Relaxed point defects in YAl3N4 (Cm)

Each is one defect in a periodic cell, named by the atoms that it adds and removes. Nearby atoms may have rearranged, and its site needn't be the most stable one. Unless it was free, the lattice is the bulk crystal's, which may come from another functional.

Ni in place of one Al atom (Al26N36NiY9, charge +3), loosely relaxed in r2SCAN:
72
Lattice="0 -9.8108 0 9.134 0 5.03 -8.633 -4.9054 5.0634" pbc="T T T"
N 0.11 -8.161 1.305
N 0.114 -1.64 1.305
N 0.103 -4.951 1.355
Al 1.787 -8.133 2.075
Al 1.804 -4.925 2.088
Al 1.793 -1.697 2.059
Al -1.368 -8.193 2.425
Al -1.389 -4.981 2.437
Al -1.394 -1.608 2.384
Al 4.205 -9.829 2.658
N 4.726 -8.205 3.294
N -1.21 -9.826 3.391
N -1.418 -3.281 3.356
N 4.644 -1.617 3.407
N -1.298 -6.604 3.537
N 4.638 -4.901 3.458
N -4.62 -9.802 3.949
N 1.321 -8.201 3.937
N 7.156 -3.311 3.948
N 1.229 -1.673 3.906
N 1.19 -4.91 3.953
N -4.754 -3.295 3.968
N 7.115 -0.071 4.022
N -4.455 -6.578 4.095
Al 0.283 -3.268 4.168
Al 0.388 -9.827 4.423
Al 6.304 -8.204 4.43
Al -5.491 -8.182 4.519
Al 0.394 -6.609 4.453
Al 6.263 -4.937 4.473
Al 6.259 -1.691 4.486
Al -5.507 -11.331 4.6
Al -5.472 -5.062 4.587
Y -2.701 -9.618 4.964
Y 9.11 -3.303 5.022
Y -2.814 -13.012 5.076
Y 3.263 -8.163 5.061
Y 3.125 -4.939 5.087
Y 3.121 -1.713 5.08
Y -2.559 -6.276 5.306
N -0.366 -12.953 6.125
N -2.694 -11.313 6.293
N 3.331 -9.84 6.345
N -1.041 -4.203 6.298
N -2.575 -8.038 6.418
N 3.415 -6.565 6.446
N 3.523 -3.323 6.379
N -5.851 -11.434 6.545
N 0.081 -9.842 6.513
N -5.849 -8.203 6.528
N 6.004 -8.203 6.46
N 0.238 -6.757 6.499
N 6.065 -4.981 6.483
N -5.857 -4.932 6.527
N 6.015 -1.641 6.465
Al -1.033 -11.27 7.116
Al 5.04 -9.837 7.096
Al 5.239 -3.318 7.067
Al -0.864 -8.234 7.163
Al 5.118 -6.569 7.182
Ni -0.777 -5.408 7.417
Al -4.124 -11.384 7.477
Al 1.901 -9.832 7.517
Al -4.107 -8.188 7.497
Al 1.936 -6.607 7.539
Al 2.676 -3.311 7.955
N 2.084 -11.455 8.525
N 2.039 -8.215 8.524
N 2.124 -4.989 8.549
N -1.491 -11.474 8.937
Y 0.467 -11.446 10.023
Y 0.5 -4.908 10.038

Ni in place of one Al atom (Al26N36NiY9, charge -3), loosely relaxed in r2SCAN:
72
Lattice="0 -9.8108 0 9.134 0 5.03 -8.633 -4.9054 5.0634" pbc="T T T"
Y -0.022 -9.812 0.086
N 0.141 -8.105 1.334
N 0.111 -4.907 1.32
N 0.14 -1.709 1.331
Al 1.855 -8.153 2.113
Al 1.819 -4.905 2.074
Al 1.852 -1.655 2.11
Al -1.432 -8.107 2.324
Al -1.433 -1.704 2.321
Al -1.363 -4.905 2.453
N -1.788 -9.811 2.885
N 4.681 -8.172 3.4
N -1.273 -6.547 3.442
N 4.697 -4.907 3.45
N -1.273 -3.263 3.44
N 4.679 -1.639 3.398
N 1.405 -7.913 3.914
N 1.184 -4.901 3.934
N 1.393 -1.881 3.911
N 7.184 -9.812 3.994
N 7.148 -6.565 4.008
N -4.613 -6.524 3.957
N -4.616 -3.286 3.956
N 7.148 -3.248 4.007
N -4.455 -9.809 4.133
Ni 1.197 -9.802 4.064
Al -5.43 -11.416 4.526
Al -5.431 -8.205 4.526
Al 6.264 -8.166 4.467
Al 0.37 -6.534 4.464
Al -5.526 -4.906 4.475
Al 6.289 -4.907 4.498
Al 0.37 -3.272 4.461
Al 6.263 -1.649 4.465
Y -2.306 -9.812 4.999
Y 3.113 -4.909 4.986
Y -2.725 -13.074 5.083
Y 3.229 -11.373 5.11
Y 3.234 -8.252 5.116
Y -2.723 -6.551 5.085
N -2.539 -11.419 6.402
N -2.539 -8.207 6.403
N 5.942 -8.046 6.392
N 3.31 -6.493 6.381
N -5.806 -4.907 6.435
N -2.572 -4.906 6.424
N 3.306 -3.32 6.377
N 5.942 -1.767 6.39
N -5.796 -11.425 6.516
N -5.797 -8.196 6.518
N 6.007 -4.906 6.511
N 3.514 -9.816 6.582
N 0.082 -6.541 6.586
N 0.081 -3.272 6.586
N 0.091 -9.814 7.081
Al 5.015 -6.509 7.103
Al 5.012 -3.303 7.1
Al -0.869 -11.427 7.246
Al -0.869 -8.199 7.244
Al -0.879 -4.907 7.193
Al 5.32 -9.812 7.257
Al -4.049 -11.424 7.492
Al -4.05 -8.2 7.493
Al 1.884 -6.536 7.53
Al -4.108 -4.905 7.5
Al 1.882 -3.275 7.529
Al 1.936 -9.813 7.576
N 2.11 -11.479 8.543
N 2.109 -8.146 8.542
N 1.964 -4.905 8.531
Y 0.51 -11.426 10.025
Y 0.51 -8.198 10.024

Ni in place of one Al atom (Al26N36NiY9, charge -2, atomic moments summing to 1 μB), loosely relaxed in r2SCAN:
72
Lattice="0 -9.8108 0 9.134 0 5.03 -8.633 -4.9054 5.0634" pbc="T T T"
Y -0.001 -9.819 0.019
N 0.155 -1.733 1.236
N 0.169 -8.104 1.262
N 0.139 -4.915 1.307
Al 1.875 -8.129 2.029
Al 1.846 -1.693 2.028
Al 1.847 -4.907 2.054
Al -1.336 -8.156 2.362
Al -1.343 -4.916 2.427
Al -1.33 -1.681 2.363
N -1.269 -9.83 3.152
N 4.675 -8.185 3.424
N -1.227 -6.552 3.419
N 4.692 -4.91 3.439
N -1.251 -3.289 3.415
N 4.654 -1.628 3.436
N 1.391 -7.962 3.847
N 1.305 -1.818 3.818
Ni 0.638 -9.708 3.912
N 1.246 -4.902 3.928
N -4.48 -9.812 4.023
N 7.185 -9.816 3.977
N 7.117 -6.579 4.017
N -4.59 -6.524 3.965
N -4.6 -3.287 3.957
N 7.106 -3.234 4.015
Al 0.397 -6.528 4.444
Al 0.378 -3.28 4.418
Al -5.433 -11.432 4.506
Al -5.43 -8.19 4.51
Al 6.273 -8.193 4.487
Al -5.503 -4.907 4.475
Al 6.278 -4.909 4.492
Al 6.255 -1.625 4.499
Y 3.085 -11.395 5.023
Y -2.422 -9.814 4.994
Y 3.161 -4.897 5.011
Y -2.695 -13.079 5.063
Y 3.174 -8.197 5.063
Y -2.681 -6.549 5.062
N -2.545 -11.43 6.398
N -2.552 -8.193 6.4
N 3.357 -6.516 6.373
N -2.566 -4.91 6.414
N 3.346 -3.26 6.351
N -5.766 -11.422 6.491
N 3.38 -9.813 6.453
N -5.77 -8.206 6.496
N 5.993 -8.159 6.477
N -5.813 -4.91 6.468
N 6.012 -4.907 6.505
N 6 -1.661 6.48
N 0.102 -6.548 6.56
N 0.099 -3.262 6.564
N 0.073 -9.81 7.135
Al 5.057 -6.537 7.118
Al 5.048 -3.263 7.107
Al -0.885 -11.432 7.243
Al 5.106 -9.822 7.157
Al -0.891 -8.193 7.243
Al -0.866 -4.905 7.175
Al -4.037 -11.435 7.5
Al -4.042 -8.187 7.505
Al 1.91 -6.541 7.517
Al -4.078 -4.91 7.501
Al 1.909 -3.262 7.513
Al 1.905 -9.809 7.583
N 2.12 -11.471 8.526
N 2.125 -8.145 8.523
N 2.01 -4.901 8.491
Y 0.498 -11.415 9.989
Y 0.491 -8.235 9.974

Ni in place of one Al atom (Al26N36NiY9, atomic moments summing to 2.6 μB), loosely relaxed in r2SCAN:
72
Lattice="0 -9.8108 0 9.134 0 5.03 -8.633 -4.9054 5.0634" pbc="T T T"
N 0.151 -8.195 1.325
N 0.152 -4.908 1.345
N 0.151 -1.621 1.324
Al 1.855 -8.186 2.073
Al 1.857 -4.906 2.084
Al 1.856 -1.627 2.072
Al -1.326 -8.182 2.445
Al -1.333 -4.907 2.446
Al -1.325 -1.632 2.445
N -1.209 -9.813 3.437
N 4.691 -8.159 3.44
N -1.207 -6.544 3.434
N 4.713 -4.906 3.422
N -1.207 -3.271 3.434
N 4.69 -1.65 3.44
N 1.29 -8.184 3.934
N 1.288 -1.628 3.933
N -4.628 -9.811 3.967
N 7.142 -9.812 3.998
N -4.61 -6.54 3.98
N 1.299 -4.906 3.953
N -4.611 -3.273 3.98
Al 0.414 -3.266 4.449
Al -5.509 -11.449 4.483
Al 0.403 -9.812 4.459
Al -5.509 -8.175 4.483
Al 6.304 -8.157 4.465
Al 0.414 -6.549 4.45
Al -5.515 -4.907 4.482
Al 6.326 -4.907 4.452
Al 6.303 -1.656 4.466
Y -2.703 -9.809 5.047
Y 3.229 -4.91 5.048
Y -8.621 -11.452 5.063
Y -8.622 -8.174 5.062
Y 3.199 -8.173 5.053
Y -2.68 -6.524 5.067
Y -2.68 -3.283 5.067
Y 3.196 -1.645 5.053
N -2.565 -11.448 6.394
N 3.366 -9.814 6.385
N -2.565 -8.17 6.395
N 3.378 -6.54 6.394
N 3.379 -3.278 6.395
N -5.817 -11.446 6.518
N 0.112 -9.81 6.512
N -5.816 -8.177 6.518
N 6.033 -8.174 6.508
N 0.154 -6.61 6.474
N -5.794 -4.906 6.523
N -2.571 -4.904 6.455
N 6.041 -4.907 6.498
N 0.155 -3.199 6.473
N 6.035 -1.64 6.509
Al -0.854 -11.439 7.135
Al 5.071 -9.813 7.126
Al -0.855 -8.181 7.135
Al 5.08 -6.54 7.135
Ni -0.84 -4.906 7.134
Al 5.08 -3.273 7.136
Al -4.054 -11.444 7.501
Al 1.889 -9.812 7.5
Al -4.054 -8.178 7.502
Al 1.889 -6.546 7.491
Al 1.889 -3.268 7.491
Al -4.068 -4.905 7.553
N 2.014 -11.448 8.485
N 2.014 -8.177 8.485
N 2.013 -4.907 8.473
N -1.419 -11.445 9.004
N -1.42 -8.177 9.005
Y 0.476 -4.908 10.047

Ni in place of one Al atom (Al26N36NiY9, charge +2, atomic moments summing to 0.8 μB), loosely relaxed in r2SCAN:
72
Lattice="0 -9.8108 0 9.134 0 5.03 -8.633 -4.9054 5.0634" pbc="T T T"
N 0.114 -8.249 1.246
N 0.112 -1.566 1.245
N 0.119 -4.907 1.386
Al 1.821 -8.184 2.017
Al 1.818 -1.627 2.017
Al 1.841 -4.905 2.085
Al -1.337 -8.185 2.434
Al -1.338 -1.628 2.434
Al -1.379 -4.908 2.463
Al 4.371 -9.811 2.66
N -1.228 -9.812 3.405
N 4.62 -8.127 3.42
N 4.711 -4.906 3.394
N 4.617 -1.684 3.422
N -1.291 -6.561 3.485
N -1.295 -3.256 3.484
N -4.617 -9.809 3.932
N 1.267 -8.188 3.862
N 1.262 -1.622 3.86
N 1.302 -4.904 3.957
N -4.51 -6.522 4.052
N -4.515 -3.288 4.05
Al 0.386 -9.81 4.403
Al 0.401 -6.566 4.383
Al 6.326 -4.906 4.439
Al 0.396 -3.247 4.38
Al -5.47 -11.454 4.482
Al -5.472 -8.165 4.482
Al 6.199 -8.035 4.48
Al -5.494 -4.908 4.503
Al 6.199 -1.776 4.481
Y -2.701 -9.81 5.003
Y -8.602 -11.435 5.065
Y -8.602 -8.189 5.063
Y 3.122 -8.127 5.079
Y 3.259 -4.909 5.066
Y 3.115 -1.69 5.08
Y -2.6 -6.39 5.277
Y -2.608 -3.411 5.272
N 3.364 -9.815 6.335
N 0.206 -12.927 6.399
N -2.568 -11.484 6.369
N -2.571 -8.134 6.37
N 0.206 -6.694 6.398
N 3.42 -6.524 6.443
N 3.42 -3.292 6.442
N -5.846 -11.439 6.488
N 0.122 -9.809 6.489
N -5.846 -8.183 6.488
N 6.042 -8.181 6.452
N -5.749 -4.906 6.527
N 6.052 -4.907 6.481
N 6.042 -1.634 6.454
Ni -0.367 -4.902 6.623
Al -0.831 -11.401 7.113
Al 5.066 -9.813 7.09
Al -0.832 -8.217 7.113
Al 5.128 -6.53 7.181
Al 5.128 -3.283 7.181
N -1.944 -4.919 7.436
Al -4.11 -11.418 7.458
Al 1.92 -9.811 7.501
Al -4.111 -8.203 7.46
Al 1.937 -6.555 7.53
Al 1.94 -3.258 7.534
N 2.042 -11.441 8.488
N 2.042 -8.181 8.486
N 2 -4.907 8.53
N -1.802 -4.907 8.802
N -1.412 -11.448 8.977
N -1.413 -8.175 8.978
Y 0.277 -4.907 9.914

Cr in place of one Al atom (Al26CrN36Y9, charge +3), loosely relaxed in r2SCAN:
72
Lattice="0 -9.8108 0 9.134 0 5.03 -8.633 -4.9054 5.0634" pbc="T T T"
N 0.183 -8.154 1.33
N 0.151 -4.906 1.312
N 0.182 -1.659 1.33
Al 1.89 -8.201 1.99
Al 1.889 -1.61 1.992
Al 1.837 -4.906 2.095
Al -1.302 -8.087 2.401
Al -1.333 -4.906 2.415
Al -1.303 -1.725 2.402
N -1.16 -9.81 3.362
N -1.188 -6.524 3.446
N 4.707 -4.906 3.426
N -1.187 -3.288 3.447
N 4.665 -8.169 3.48
N 4.663 -1.644 3.48
N -4.723 -9.811 3.936
N 1.123 -11.301 3.951
N 1.12 -8.318 3.953
N -4.611 -6.511 3.967
N 1.306 -4.906 3.981
N -4.613 -3.3 3.967
Cr 0.298 -9.812 4.425
Al 6.321 -4.907 4.426
Al 6.311 -8.168 4.454
Al 0.345 -6.473 4.526
Al -5.518 -4.906 4.455
Al 0.345 -3.343 4.527
Al 6.309 -1.644 4.456
Al -5.475 -11.549 4.598
Al -5.475 -8.073 4.6
Y -2.708 -9.808 5.029
Y 9.115 -9.812 5.028
Y -2.71 -6.5 5.046
Y -2.711 -3.314 5.047
Y 3.128 -11.431 5.055
Y 3.13 -8.188 5.052
Y 3.264 -4.907 5.069
N -0.246 -9.814 6.083
N 3.536 -9.811 6.33
N -2.654 -11.455 6.354
N -2.652 -8.166 6.354
N 3.377 -6.577 6.38
N -2.56 -4.907 6.44
N 3.377 -3.235 6.381
N 6.11 -8.154 6.51
N 0.108 -6.557 6.508
N -5.797 -4.905 6.518
N 6.036 -4.905 6.479
N 0.108 -3.256 6.508
N 6.109 -1.657 6.51
N -5.818 -11.462 6.57
N -5.819 -8.16 6.57
Al 5.232 -9.811 7.039
Al -0.959 -11.516 7.089
Al -0.961 -8.104 7.092
Al 5.083 -6.541 7.122
Al 5.083 -3.269 7.122
Al -0.863 -4.906 7.17
Al -4.069 -11.446 7.539
Al -4.069 -8.176 7.538
Al 1.914 -6.552 7.512
Al 1.914 -3.26 7.512
Al -4.033 -4.906 7.553
Al 2.693 -9.81 7.924
N 2.101 -11.462 8.525
N 2.102 -8.159 8.527
N 1.991 -4.906 8.475
N -1.428 -11.443 8.944
N -1.43 -8.177 8.947
N -1.443 -4.905 9.019
Y 0.509 -11.435 10.031
Y 0.508 -8.19 10.032

Cr in place of one Al atom (Al26CrN36Y9, charge +1, atomic moments summing to 1.8 μB), loosely relaxed in r2SCAN:
72
Lattice="0 -9.8108 0 9.134 0 5.03 -8.633 -4.9054 5.0634" pbc="T T T"
Y 0.048 -9.813 0.056
N 0.034 -8.12 1.327
N 0.033 -1.695 1.327
N 0.137 -4.907 1.407
Al 1.779 -8.201 2.025
Al 1.778 -1.61 2.025
Al 1.846 -4.906 2.125
Al -1.368 -8.158 2.497
Al -1.356 -4.907 2.493
Al -1.368 -1.656 2.498
N -1.217 -9.812 3.442
N 4.717 -4.907 3.439
N 4.872 -8.136 3.494
N -1.269 -6.539 3.511
N -1.27 -3.277 3.512
N 4.872 -1.678 3.497
N 7.112 -9.811 3.949
N 1.274 -8.179 3.911
N 1.273 -1.632 3.91
N -4.621 -9.81 3.967
N -4.676 -6.519 3.954
N 1.273 -4.905 3.984
N -4.679 -3.291 3.954
Al 0.399 -9.811 4.447
Al -5.636 -4.906 4.439
Al -5.516 -11.443 4.472
Al -5.516 -8.177 4.472
Al 0.387 -6.556 4.466
Al 6.337 -4.906 4.478
Al 0.387 -3.257 4.467
Al 6.412 -8.045 4.638
Al 6.413 -1.767 4.64
Y 3.218 -8.183 4.969
Y 3.215 -1.629 4.97
Y -2.788 -13.122 5.094
Y -8.578 -11.403 5.062
Y -2.688 -9.812 5.053
Y -8.576 -8.222 5.062
Y -2.784 -6.499 5.095
Y 3.204 -4.909 5.06
N 3.366 -9.813 6.325
N 3.38 -6.581 6.349
N -6.199 -4.905 6.271
N 3.378 -3.233 6.348
N -2.557 -11.467 6.394
N -2.557 -8.156 6.394
N -5.816 -11.457 6.537
N 0.106 -9.81 6.494
N -5.817 -8.165 6.538
N 0.17 -6.592 6.496
N -2.295 -4.904 6.469
N 6.023 -4.905 6.506
N 0.171 -3.219 6.496
N 6.024 -8.165 6.553
N 6.024 -1.648 6.555
Al -0.839 -11.439 7.131
Al 5.047 -9.811 7.133
Al -0.84 -8.183 7.133
Al 5.054 -6.533 7.139
Al -0.539 -4.905 7.128
Al 5.052 -3.278 7.139
Al -4.041 -11.424 7.495
Al 1.893 -9.812 7.458
Al -4.041 -8.2 7.495
Al 1.907 -6.591 7.46
Al 1.907 -3.22 7.462
Cr -3.216 -4.908 7.957
N 1.88 -4.906 8.355
N 2.03 -11.426 8.463
N 2.03 -8.196 8.462
N -1.37 -11.407 9.023
N -1.369 -8.215 9.024

Cr in place of one Al atom (Al26CrN36Y9, charge -1, atomic moments summing to 3.3 μB), relaxed in r2SCAN:
72
Lattice="0 -9.8108 0 9.134 0 5.03 -8.633 -4.9054 5.0634" pbc="T T T"
Y 0 -9.812 0.015
N 0.163 -8.135 1.302
N 0.147 -4.907 1.328
N 0.163 -1.677 1.303
Al 1.856 -8.135 2.073
Al 1.852 -4.905 2.072
Al 1.855 -1.674 2.074
Al -1.329 -8.153 2.404
Al -1.342 -4.905 2.434
Al -1.33 -1.656 2.404
N -1.245 -9.81 3.261
N 4.695 -8.173 3.426
N -1.235 -6.532 3.423
N 4.707 -4.906 3.431
N -1.234 -3.278 3.423
N 4.695 -1.637 3.425
N 1.323 -8.019 3.902
N 1.27 -4.904 3.936
N 1.322 -1.788 3.904
N -4.567 -9.811 3.988
N -4.617 -6.53 3.965
N 7.184 -6.549 3.963
N -4.616 -3.281 3.965
N 7.184 -3.262 3.964
Al 0.391 -6.513 4.446
Al 0.391 -3.297 4.446
Al -5.477 -11.443 4.491
Cr 0.439 -9.808 4.5
Al -5.479 -8.18 4.491
Al 6.303 -8.175 4.467
Al -5.517 -4.906 4.487
Al 6.308 -4.906 4.466
Al 6.304 -1.636 4.465
Y 3.187 -11.439 5.043
Y -2.589 -9.811 5.006
Y 3.185 -8.188 5.042
Y 3.188 -4.909 5.02
Y -2.699 -13.079 5.057
Y -2.698 -6.544 5.059
N -2.55 -11.433 6.392
N 3.389 -9.813 6.416
N -2.551 -8.19 6.394
N 3.359 -6.535 6.377
N -2.568 -4.906 6.406
N 3.357 -3.283 6.377
N -5.789 -11.43 6.504
N -5.79 -8.191 6.505
N 6.018 -8.157 6.478
N 0.105 -6.537 6.531
N -5.826 -4.905 6.52
N 6.025 -4.905 6.493
N 0.104 -3.273 6.532
N 6.018 -1.655 6.477
N 0.13 -9.811 6.737
Al 5.099 -9.811 7.13
Al 5.062 -6.538 7.116
Al 5.061 -3.275 7.115
Al -0.855 -11.438 7.168
Al -0.855 -8.183 7.167
Al -0.863 -4.905 7.154
Al -4.037 -11.436 7.498
Al 1.911 -9.813 7.532
Al -4.039 -8.185 7.498
Al 1.894 -6.54 7.503
Al -4.062 -4.905 7.507
Al 1.893 -3.274 7.504
N 2.059 -11.46 8.498
N 2.058 -8.165 8.497
N 2.004 -4.907 8.493
N -1.434 -4.905 9.02
Y 0.511 -11.429 10.049
Y 0.511 -8.194 10.05

Cr in place of one Al atom (Al26CrN36Y9, charge -3, atomic moments summing to 3.3 μB), loosely relaxed in r2SCAN:
72
Lattice="0 -9.8108 0 9.134 0 5.03 -8.633 -4.9054 5.0634" pbc="T T T"
Y 0.002 -9.808 0.022
N 0.185 -8.125 1.287
N 0.142 -4.873 1.265
N 0.161 -1.697 1.27
Al 1.892 -8.132 2.049
Al 1.822 -4.905 2.061
Al 1.843 -1.679 2.072
Al -1.35 -8.142 2.363
Al -1.348 -4.869 2.38
Al -1.356 -1.667 2.354
Al 4.514 -3.28 2.487
N -1.422 -9.818 3.096
N -1.247 -6.487 3.292
N 4.699 -8.187 3.401
N -1.242 -3.265 3.395
N 4.649 -4.931 3.474
N 4.651 -1.615 3.455
N 1.457 -7.98 3.838
N 1.197 -4.935 3.914
N 1.349 -1.804 3.87
N -4.507 -9.806 4.024
N 7.189 -9.811 3.974
N 7.158 -6.554 3.987
N -4.549 -6.538 3.987
N -4.588 -3.28 3.963
N 7.141 -3.258 3.959
Al 0.336 -6.635 4.402
Al 0.388 -3.28 4.406
Al -5.432 -11.424 4.499
Al -5.425 -8.19 4.52
Al 6.288 -8.176 4.462
Al -5.467 -4.918 4.5
Al 6.279 -4.897 4.467
Al 6.271 -1.645 4.463
Cr 0.354 -9.688 4.578
Y -2.457 -9.767 5.036
Y 3.094 -4.932 5.022
Y 3.138 -11.403 5.075
Y 3.22 -8.21 5.07
Y -2.57 -6.631 5.058
Y -2.67 -3.273 5.059
N -2.553 -11.443 6.411
N 5.991 -8.128 6.432
N 3.366 -6.526 6.4
N -2.549 -4.937 6.391
N 3.338 -3.296 6.37
N 5.996 -1.692 6.44
N -5.781 -11.418 6.479
N 3.442 -9.816 6.48
N -5.814 -8.199 6.517
N -2.663 -8.198 6.494
N -5.807 -4.913 6.496
N 6.009 -4.887 6.478
N 0.132 -6.506 6.631
N 0.107 -3.275 6.564
N 0.121 -9.832 6.919
Al -0.878 -8.19 7.085
Al 5.078 -6.523 7.124
Al 5.047 -3.279 7.098
Al -0.864 -11.439 7.195
Al 5.184 -9.814 7.177
Al -0.858 -4.912 7.177
Al -4.051 -11.436 7.495
Al 1.91 -6.535 7.533
Al -4.054 -4.922 7.49
Al 1.905 -3.275 7.525
Al 1.938 -9.81 7.561
N 2.101 -11.471 8.52
N 2.122 -8.157 8.521
N 2.045 -4.9 8.529
Y 0.51 -11.421 10.025
Y 0.491 -8.183 9.967

Cr in place of one Al atom (Al26CrN36Y9, charge -2, atomic moments summing to 3.8 μB), loosely relaxed in r2SCAN:
72
Lattice="0 -9.8108 0 9.134 0 5.03 -8.633 -4.9054 5.0634" pbc="T T T"
Y 0.008 -9.811 0.017
N 0.164 -8.129 1.292
N 0.145 -4.906 1.308
N 0.164 -1.681 1.292
Al 1.865 -8.13 2.064
Al 1.847 -4.905 2.06
Al 1.863 -1.678 2.066
Al -1.343 -8.153 2.384
Al -1.338 -4.904 2.425
Al -1.344 -1.655 2.383
N -1.365 -9.809 3.188
N 4.689 -8.183 3.424
N -1.233 -6.532 3.404
N 4.694 -4.906 3.44
N -1.234 -3.275 3.404
N 4.688 -1.628 3.423
N 1.387 -7.973 3.858
N 1.243 -4.903 3.919
N 1.382 -1.829 3.86
N -4.537 -9.811 4.014
N 7.163 -6.558 3.982
N -4.602 -6.531 3.964
N -4.603 -3.283 3.963
N 7.164 -3.253 3.983
Al 0.398 -6.535 4.421
Al 0.398 -3.273 4.422
Al -5.458 -11.434 4.495
Cr 0.414 -9.806 4.542
Al -5.459 -8.189 4.496
Al 6.289 -8.179 4.469
Al -5.506 -4.907 4.483
Al 6.298 -4.906 4.474
Al 6.289 -1.632 4.467
Y -2.529 -9.811 5.032
Y 3.149 -4.909 5.01
Y -2.68 -13.069 5.053
Y 3.176 -11.406 5.056
Y 3.176 -8.221 5.057
Y -2.678 -6.557 5.055
N -2.564 -11.448 6.415
N -2.564 -8.176 6.418
N 3.354 -6.529 6.372
N -2.565 -4.907 6.395
N 3.351 -3.288 6.37
N -5.784 -11.425 6.49
N 3.421 -9.814 6.471
N -5.785 -8.197 6.491
N 6.006 -8.14 6.458
N 0.104 -6.537 6.543
N -5.814 -4.905 6.497
N 6.022 -4.905 6.495
N 0.102 -3.275 6.543
N 6.005 -1.672 6.456
N 0.098 -9.812 6.886
Al 5.056 -6.534 7.109
Al 5.055 -3.277 7.108
Al -0.868 -11.436 7.185
Al 5.144 -9.811 7.165
Al -0.867 -8.187 7.186
Al -0.863 -4.907 7.156
Al -4.052 -11.442 7.503
Al 1.913 -9.813 7.545
Al -4.053 -8.18 7.504
Al 1.897 -6.542 7.502
Al -4.062 -4.905 7.499
Al 1.895 -3.272 7.502
N 2.079 -11.471 8.508
N 2.078 -8.155 8.508
N 2.011 -4.907 8.493
N -1.431 -4.905 9.024
Y 0.508 -11.43 10.029
Y 0.508 -8.193 10.031

Cr in place of one Al atom (Al26CrN36Y9, atomic moments summing to 2.6 μB), loosely relaxed in r2SCAN:
72
Lattice="0 -9.8108 0 9.134 0 5.03 -8.633 -4.9054 5.0634" pbc="T T T"
N 0.151 -8.178 1.327
N 0.153 -4.906 1.324
N 0.15 -1.636 1.327
Al 1.862 -8.181 2.062
Al 1.861 -4.905 2.063
Al 1.861 -1.63 2.062
Al -1.332 -8.171 2.443
Al -1.331 -4.906 2.428
Al -1.332 -1.64 2.444
N -1.21 -9.811 3.419
N 4.684 -8.156 3.434
N -1.212 -6.536 3.426
N 4.722 -4.905 3.403
N -1.215 -3.277 3.427
N 4.683 -1.652 3.435
N 1.293 -8.184 3.914
N 1.306 -4.905 3.925
N 1.29 -1.628 3.914
N -4.63 -9.811 3.956
N 7.116 -9.809 4.027
N -4.619 -6.528 3.97
N -4.62 -3.282 3.97
Al 0.406 -9.811 4.432
Al 0.416 -6.546 4.43
Al 6.333 -4.905 4.433
Al 0.415 -3.267 4.43
Al -5.507 -11.45 4.47
Al -5.508 -8.172 4.47
Al 6.291 -8.159 4.473
Al -5.532 -4.907 4.474
Al 6.291 -1.65 4.473
Y -2.7 -9.81 5.034
Y 9.095 -9.812 5.02
Y 3.192 -8.169 5.044
Y 3.232 -4.908 5.023
Y 3.189 -1.647 5.044
Y -2.684 -6.517 5.062
Y -2.686 -3.293 5.064
N -2.56 -11.456 6.377
N 3.37 -9.814 6.373
N -2.561 -8.164 6.377
N 0.171 -6.606 6.424
N 3.382 -6.53 6.382
N 3.382 -3.286 6.383
N 0.171 -3.207 6.427
N -5.812 -11.445 6.499
N 0.12 -9.811 6.49
N -5.812 -8.176 6.499
N 6.03 -8.165 6.511
N -5.793 -4.906 6.511
N -2.527 -4.907 6.48
N 6.042 -4.905 6.481
N 6.031 -1.646 6.511
Al -0.849 -11.439 7.113
Al 5.072 -9.812 7.118
Al -0.849 -8.183 7.112
Al 5.08 -6.534 7.126
Al 5.08 -3.277 7.126
Cr -0.78 -4.906 7.173
Al -4.049 -11.445 7.489
Al 1.891 -9.811 7.485
Al -4.05 -8.175 7.49
Al 1.892 -6.547 7.471
Al -4.051 -4.904 7.545
Al 1.892 -3.266 7.474
N 2.015 -11.449 8.466
N 2.015 -8.174 8.465
N 1.967 -4.907 8.463
N -1.418 -11.453 8.988
N -1.419 -8.167 8.987
Y 0.513 -11.449 10.075
Y 0.513 -8.174 10.073

Cr in place of one Al atom (Al26CrN36Y9, charge +2, atomic moments summing to 0.9 μB), loosely relaxed in r2SCAN:
72
Lattice="0 -9.8108 0 9.134 0 5.03 -8.633 -4.9054 5.0634" pbc="T T T"
N 0.165 -8.152 1.309
N 0.153 -4.907 1.31
N 0.162 -1.662 1.308
Al 1.85 -8.199 2.039
Al 1.848 -1.614 2.037
Al 1.835 -4.906 2.098
Al -1.298 -8.109 2.414
Al -1.325 -4.907 2.42
Al -1.301 -1.704 2.413
N -1.195 -9.813 3.365
N -1.184 -6.525 3.439
N 4.7 -4.907 3.429
N -1.185 -3.288 3.439
N 4.674 -8.173 3.472
N 4.673 -1.64 3.47
N -4.728 -9.812 3.945
N 1.184 -11.355 3.954
N 1.186 -8.271 3.958
N -4.608 -6.512 3.977
N 1.304 -4.906 3.977
N -4.609 -3.301 3.977
Al 6.314 -8.17 4.448
Al 6.315 -4.906 4.428
Al 6.312 -1.643 4.448
Cr 0.3 -9.813 4.459
Al 0.37 -6.503 4.506
Al -5.518 -4.907 4.474
Al 0.37 -3.311 4.507
Al -5.476 -11.552 4.613
Al -5.477 -8.071 4.612
Y -2.715 -9.81 5.033
Y -2.695 -6.5 5.044
Y -2.696 -3.312 5.045
Y 3.154 -11.432 5.055
Y 3.156 -8.19 5.056
Y 3.25 -4.905 5.067
N -0.272 -9.81 6.143
N 3.532 -9.812 6.348
N -2.664 -11.462 6.356
N -2.666 -8.16 6.356
N 3.376 -6.567 6.387
N -2.565 -4.906 6.436
N 3.374 -3.244 6.389
N 6.101 -8.152 6.506
N 0.101 -6.556 6.511
N -5.817 -4.906 6.526
N 6.035 -4.905 6.484
N 0.101 -3.256 6.512
N 6.097 -1.661 6.505
N -5.828 -11.466 6.575
N -5.829 -8.158 6.574
Al 5.233 -9.812 7.044
Al -0.958 -11.493 7.083
Al -0.961 -8.127 7.083
Al 5.082 -6.541 7.127
Al 5.08 -3.271 7.127
Al -0.864 -4.906 7.164
Al -4.078 -11.452 7.537
Al -4.079 -8.171 7.536
Al 1.907 -6.55 7.509
Al -4.047 -4.906 7.54
Al 1.905 -3.262 7.511
Al 2.689 -9.811 7.935
N 2.103 -11.469 8.534
N 2.103 -8.154 8.532
N 2 -4.906 8.475
N -1.435 -11.44 8.945
N -1.436 -8.181 8.946
N -1.438 -4.905 9.016
Y 0.501 -11.433 10.032
Y 0.5 -8.192 10.032
Y 0.488 -4.907 10.084
